Relaxed structures from a DFT study of interstitial H in amorphous In-Ga-Sn oxide (In:Ga:Sn = 4:1:1)

They can include metastable forms and reference structures, such as a clean host or a free molecule. Learned potentials proposed many of the starting structures, and made any amorphous part.

A periodic cell (Ga10HIn40O95Sn10, charge -1), relaxed in r2SCAN:
156
Lattice="12.5766 0 0 0 12.5766 0 0 0 12.5766" pbc="T T T"
O 0.859 5.588 0.022
O 3.503 4.193 0.275
Sn 1.234 0.593 0.632
O 0.945 2.793 0.694
O 10.957 9.942 0.719
In 10.169 5.474 0.87
O 8.711 7.231 0.864
Ga 4.519 7.628 1.129
In 2.103 9.917 1.103
O 11.822 0.839 1.231
O 3.078 0.925 1.227
O 8.465 1.546 1.229
O 10.459 3.41 1.158
O 7.286 4.598 1.248
Ga 0.752 7.176 1.185
O 6.264 8.327 1.163
O 5.475 1.911 1.339
O 11.458 7.028 1.253
O 5.273 11.235 1.323
Sn 8.859 11.985 1.34
In 5.269 3.991 1.595
Sn 1.871 4.391 1.551
In 10.053 8.512 1.9
O 8.131 10.138 1.937
O 2.207 6.303 2.087
In 11.58 11.372 2.052
O 1.186 11.547 2.053
O 5.086 6.157 2.17
O 3.618 8.897 2.175
Ga 6.293 9.945 2.15
In 7.316 6.556 2.293
O 0.781 8.681 2.308
In 4.622 0.34 2.497
In 11.885 2.552 2.518
In 8.551 3.224 2.584
O 3.379 3.799 2.82
O 9.258 5.242 2.841
O 0.267 4.442 2.976
O 8.744 8.019 3.472
O 10.91 9.657 3.528
O 8.736 12.109 3.53
O 0.929 1.688 3.587
H 7.159 12.511 3.636
In 3.57 6.422 3.728
O 6.251 0.271 3.839
O 10.127 2.296 3.898
O 6.815 3.269 3.856
O 5.839 9.734 3.891
O 11.751 12.185 3.962
O 3.458 11.948 4.056
In 1.301 12.177 4.125
In 3.735 9.828 4.216
In 0.073 8.634 4.261
In 8.912 10.066 4.307
O 6.976 6.431 4.411
Ga 3.454 3.45 4.638
In 9.406 6.354 4.58
O 11.525 6.737 4.683
Sn 10.099 0.362 4.782
O 1.615 10.053 4.831
O 4.529 4.941 4.946
Sn 0.304 5.263 4.893
O 1.822 6.584 4.926
O 4.197 7.925 5.024
O 4.174 1.875 5.13
Sn 6.534 4.686 5.283
O 1.822 3.903 5.409
In 6.403 1.549 5.454
In 0.521 2.311 5.524
In 6.194 8.174 5.478
O 8.707 4.517 5.742
O 11.538 3.904 5.79
O 7.728 9.467 5.836
O 8.621 1.422 5.95
Ga 9.811 2.977 6.013
O 9.65 11.375 5.992
O 1.454 0.454 6.131
O 11.337 1.294 6.192
In 3.649 0.158 6.289
O 0.148 8.497 6.373
O 9.279 7.165 6.464
O 6.276 3.24 6.661
O 3.431 10.653 6.678
O 5.701 0.162 6.904
In 2.449 6.247 7.008
Sn 1.627 9.683 6.998
O 0.37 5.713 7.099
O 6.426 5.798 7.062
In 11.313 7.249 7.139
O 0.106 10.969 7.345
O 2.842 8.166 7.514
O 3.497 4.56 7.621
In 8.724 12.445 7.588
Sn 12.54 0.432 7.668
In 8.515 5.547 7.689
O 6.097 8.579 7.704
In 8.355 8.956 7.709
O 0.64 2.491 7.855
O 9.863 3.1 7.994
In 11.805 4.145 8.148
Sn 5.519 4.331 8.238
O 10.442 8.891 8.173
In 4.444 9.726 8.255
O 3.182 0.7 8.366
Ga 11.168 10.525 8.371
O 10.708 12.375 8.419
In 2.769 2.756 8.502
O 10.484 5.81 8.496
O 8.345 10.77 8.796
O 7.631 1.103 8.872
In 5.463 0.676 8.964
O 8.138 7.26 9.008
O 4.867 2.672 9.072
O 7.506 4.273 9.165
Ga 8.503 2.67 9.251
O 2.076 9.935 9.303
O 0.619 0.107 9.483
In 6.126 7.43 9.62
O 4.673 11.355 9.616
O 5.071 5.623 9.698
O 4.472 8.566 9.957
O 12.482 4.469 10.097
O 2.061 6.698 10.112
In 2.478 11.913 10.091
O 11.492 10.537 10.17
In 9.8 6.958 10.256
O 2.615 3.594 10.425
O 11.806 7.356 10.587
Ga 0.469 6.047 10.819
Sn 2.693 8.573 10.793
Ga 11.815 12.323 10.782
In 8.679 10.831 10.853
O 11.707 1.695 10.983
O 8.531 2.604 11.134
In 0.782 2.865 11.098
In 3.546 5.4 11.07
O 5.259 0.686 11.232
O 9.357 8.792 11.329
O 6.85 9.641 11.251
O 2.211 1.125 11.362
In 7.441 4.703 11.504
O 9.479 5.307 11.485
O 6.851 6.734 11.466
O 10.036 12.341 11.518
In 11.738 9.153 11.616
In 5.368 11.098 11.737
O 5.825 3.433 11.831
O 3.233 10.354 11.879
O 0.547 11.675 12.03
In 3.944 2.15 12.075
O 3.682 7.253 12.163
Ga 7.637 8.235 12.23
In 6.907 1.576 12.279
In 10.151 1.819 12.324
O 1.159 8.538 12.26
O 7.492 12.051 12.309

A periodic cell (Ga10HIn40O95Sn10, charge -1), relaxed in HSE06:
156
Lattice="12.5766 0 0 0 12.5766 0 0 0 12.5766" pbc="T T T"
O 0.903 5.557 0.03
O 3.599 4.182 0.323
Sn 1.276 0.597 0.623
O 1.019 2.794 0.704
O 11.047 9.9 0.708
In 10.129 5.479 0.834
O 8.689 7.259 0.836
O 10.481 3.427 1.132
In 2.065 9.874 1.142
O 11.884 0.865 1.2
O 8.485 1.597 1.226
O 7.239 4.653 1.159
O 11.441 6.997 1.233
Ga 0.743 7.118 1.189
Ga 4.518 7.624 1.175
O 6.259 8.325 1.177
O 3.097 0.894 1.257
O 5.482 1.93 1.308
O 5.337 11.264 1.363
Sn 8.857 12.034 1.416
Sn 1.94 4.366 1.574
In 5.318 3.967 1.821
In 10.047 8.521 1.855
O 8.157 10.156 1.985
In 11.523 11.428 1.999
O 1.147 11.529 2.03
O 2.216 6.269 2.124
O 5.08 6.178 2.245
O 3.607 8.892 2.214
Ga 6.325 9.94 2.158
In 7.318 6.569 2.292
O 0.787 8.607 2.32
In 4.648 0.346 2.498
In 11.891 2.566 2.492
In 8.548 3.254 2.552
O 9.212 5.256 2.801
O 3.388 3.718 2.871
O 0.308 4.415 2.976
O 8.766 8.002 3.436
O 10.867 9.677 3.49
O 0.886 1.681 3.595
O 8.641 12.156 3.562
H 7.137 0.055 3.687
O 6.709 3.508 3.651
In 3.554 6.477 3.773
O 6.248 0.458 3.859
O 10.104 2.303 3.872
O 5.857 9.783 3.905
O 11.707 12.191 3.932
O 3.441 11.969 4.053
In 1.268 12.19 4.079
In 12.56 8.636 4.2
In 3.751 9.871 4.181
In 8.89 10.075 4.276
O 6.959 6.497 4.428
In 9.418 6.358 4.549
O 11.535 6.698 4.591
Ga 3.438 3.462 4.708
Sn 10.067 0.379 4.763
O 1.59 10.047 4.758
Sn 0.302 5.249 4.875
O 4.5 4.971 4.961
O 1.831 6.54 4.98
O 4.179 7.999 5.031
Sn 6.51 4.741 5.241
O 4.133 1.901 5.285
O 1.784 3.886 5.426
In 0.482 2.305 5.521
In 6.169 8.226 5.497
In 6.345 1.489 5.619
O 8.677 4.518 5.694
O 11.524 3.901 5.768
O 7.784 9.407 5.831
O 8.605 1.437 5.947
Ga 9.791 2.989 6.003
O 9.608 11.4 5.958
O 1.41 0.429 6.103
O 11.32 1.273 6.186
In 3.577 0.143 6.34
O 0.057 8.514 6.283
O 9.328 7.124 6.438
O 6.294 3.279 6.586
O 3.384 10.633 6.686
Sn 1.599 9.648 6.824
O 5.626 0.088 6.96
In 2.402 6.218 7.049
O 0.326 5.718 7.107
O 6.406 5.792 7.07
In 11.305 7.237 7.153
O 0.18 10.933 7.394
O 2.718 8.162 7.523
Sn 12.55 0.414 7.646
O 3.484 4.556 7.625
In 8.781 12.436 7.604
In 8.512 5.549 7.651
O 6.036 8.633 7.687
In 8.358 8.996 7.726
O 0.629 2.482 7.83
O 9.867 3.098 7.974
In 11.795 4.134 8.16
Sn 5.52 4.306 8.213
O 10.451 8.891 8.165
In 4.325 9.712 8.322
O 3.13 0.688 8.388
Ga 11.242 10.484 8.407
O 10.75 12.317 8.385
In 2.763 2.746 8.511
O 10.462 5.795 8.503
O 7.623 1.108 8.805
O 8.362 10.783 8.827
O 4.867 2.619 8.945
O 8.135 7.279 8.949
In 5.447 0.63 9.011
O 7.506 4.264 9.107
Ga 8.496 2.669 9.231
O 2.161 9.923 9.447
O 0.613 0.14 9.463
In 6.104 7.368 9.502
O 5.078 5.566 9.697
O 4.632 11.343 9.663
O 4.493 8.501 9.97
O 12.518 4.458 10.088
In 2.433 11.918 10.121
O 2.092 6.693 10.164
In 9.768 6.946 10.243
O 11.598 10.515 10.184
O 2.638 3.61 10.42
O 11.781 7.298 10.61
Ga 0.494 6.033 10.829
Ga 11.861 12.326 10.783
Sn 2.741 8.556 10.873
In 8.691 10.855 10.893
O 11.776 1.702 11.027
O 8.588 2.568 11.093
In 0.83 2.884 11.128
In 3.574 5.384 11.105
O 5.3 0.646 11.256
O 9.354 8.793 11.291
O 6.876 9.728 11.338
O 2.286 1.152 11.381
O 6.861 6.77 11.37
In 7.381 4.727 11.497
O 9.417 5.314 11.471
O 10.088 12.346 11.457
In 11.753 9.1 11.595
O 5.883 3.333 11.661
In 5.341 11.097 11.781
O 3.308 10.251 12.02
O 0.662 11.709 11.973
In 4.02 2.15 12.136
O 3.708 7.216 12.209
Ga 7.617 8.239 12.191
In 6.955 1.584 12.254
In 10.176 1.814 12.299
O 1.162 8.5 12.281
O 7.571 12.097 12.371

A periodic cell (Ga10In40O95Sn10), relaxed in r2SCAN:
155
Lattice="12.5766 0 0 0 12.5766 0 0 0 12.5766" pbc="T T T"
O 0.793 5.544 0.038
O 3.407 4.144 0.192
O 6.613 12.316 0.289
Sn 1.148 0.408 0.684
O 0.874 2.709 0.696
In 10.257 5.438 0.812
O 8.767 7.246 0.833
O 10.891 9.95 0.776
Ga 4.639 7.466 1.033
O 10.46 3.343 1.091
O 2.992 0.794 1.24
O 5.269 1.988 1.239
O 7.366 4.614 1.218
Ga 0.832 7.185 1.215
O 6.298 8.332 1.212
O 11.762 0.678 1.279
O 8.276 1.687 1.275
In 2.482 9.878 1.343
O 11.555 6.945 1.365
In 5.261 4.037 1.466
Sn 1.824 4.348 1.523
O 4.665 10.93 1.568
Sn 7.912 12.309 1.783
In 10.181 8.392 1.919
O 2.237 6.23 2.041
O 5.17 6.059 2.13
O 1.182 11.414 2.054
In 11.461 11.285 2.228
In 7.393 6.542 2.263
O 7.721 10.367 2.335
O 3.774 8.501 2.36
O 0.923 8.663 2.382
Ga 5.926 9.813 2.365
In 4.596 0.346 2.521
In 11.901 2.52 2.454
In 8.602 3.308 2.577
O 3.351 3.716 2.705
O 9.365 5.269 2.813
O 0.257 4.397 2.973
O 9.523 12.094 2.978
O 6.567 0.278 3.35
O 8.752 7.994 3.41
O 0.909 1.615 3.544
In 3.6 6.534 3.641
O 10.919 9.556 3.575
O 10.183 2.307 3.847
O 6.868 3.239 3.807
O 11.869 12.028 4.148
In 1.361 12.126 4.11
O 5.689 9.595 4.159
In 8.825 10.005 4.226
O 3.499 11.889 4.155
In 0.145 8.579 4.3
O 7.028 6.391 4.373
Ga 3.492 3.438 4.506
In 9.428 6.355 4.586
Sn 10.185 0.386 4.69
O 11.542 6.72 4.721
In 3.694 9.762 4.663
O 4.55 4.936 4.804
O 1.799 6.617 4.819
O 4.244 1.807 4.864
Sn 0.331 5.24 4.881
O 1.61 10.039 4.952
In 6.465 1.49 5.157
Sn 6.545 4.648 5.221
O 1.872 3.859 5.338
O 4.152 7.724 5.324
In 0.546 2.295 5.47
In 6.209 7.985 5.621
O 8.728 4.507 5.714
O 8.635 1.44 5.826
O 11.563 3.898 5.794
O 7.785 9.298 5.841
O 9.395 11.447 5.758
Ga 9.835 2.979 5.992
O 1.45 0.431 6.134
O 11.326 1.321 6.137
In 3.688 0.193 6.223
O 0.192 8.469 6.415
O 9.334 7.116 6.5
O 6.222 3.19 6.551
O 5.78 0.194 6.756
In 2.574 6.359 6.841
O 3.385 10.677 6.769
O 6.467 5.815 6.984
O 0.468 5.694 7.052
In 11.373 7.22 7.139
Sn 1.521 9.719 7.196
O 3.502 4.614 7.538
O 12.49 10.92 7.469
In 8.607 12.476 7.456
Sn 12.486 0.4 7.585
In 8.59 5.482 7.71
O 2.797 8.223 7.653
In 8.415 8.856 7.725
O 0.621 2.473 7.826
O 6.139 8.589 7.782
O 9.839 3.144 7.978
In 11.863 4.164 8.12
Sn 5.523 4.343 8.131
O 3.226 0.745 8.283
O 10.508 8.806 8.323
In 4.452 9.695 8.278
O 10.626 12.499 8.332
In 2.738 2.816 8.431
O 10.574 5.828 8.531
Ga 10.837 10.6 8.485
O 8.684 10.741 8.759
In 5.435 0.744 8.868
O 7.608 1.073 8.855
O 4.837 2.731 8.993
O 8.153 7.185 9.035
O 7.494 4.252 9.124
Ga 8.492 2.653 9.243
O 0.686 0.108 9.375
O 1.97 9.963 9.408
O 5.034 5.63 9.598
In 6.12 7.383 9.62
O 4.686 11.38 9.565
O 4.524 8.624 10.031
In 2.585 11.966 10.002
O 12.427 4.469 10.138
O 2.048 6.679 10.155
In 9.919 7.084 10.234
O 2.512 3.471 10.401
O 11.059 10.786 10.364
Ga 12.018 12.359 10.684
O 11.886 7.531 10.766
Sn 2.724 8.534 10.841
Ga 0.439 6.074 10.862
In 3.538 5.29 10.981
In 8.808 10.781 10.977
O 5.037 0.815 11.086
O 11.538 1.518 11.052
O 8.496 2.532 11.125
In 0.636 2.824 11.133
O 9.274 8.766 11.323
O 1.997 1.011 11.414
O 9.531 5.373 11.431
O 6.912 9.873 11.443
In 7.509 4.795 11.507
O 6.781 6.804 11.517
In 12.022 9.436 11.736
O 5.814 3.645 11.801
In 5.239 11.134 11.8
O 3.239 10.345 11.889
O 0.443 11.494 11.986
O 3.735 7.152 12.112
In 6.716 1.732 12.177
In 3.722 2.081 12.155
Ga 7.641 8.282 12.247
O 1.304 8.562 12.388
O 9.259 12.191 12.433
In 9.983 1.612 12.462
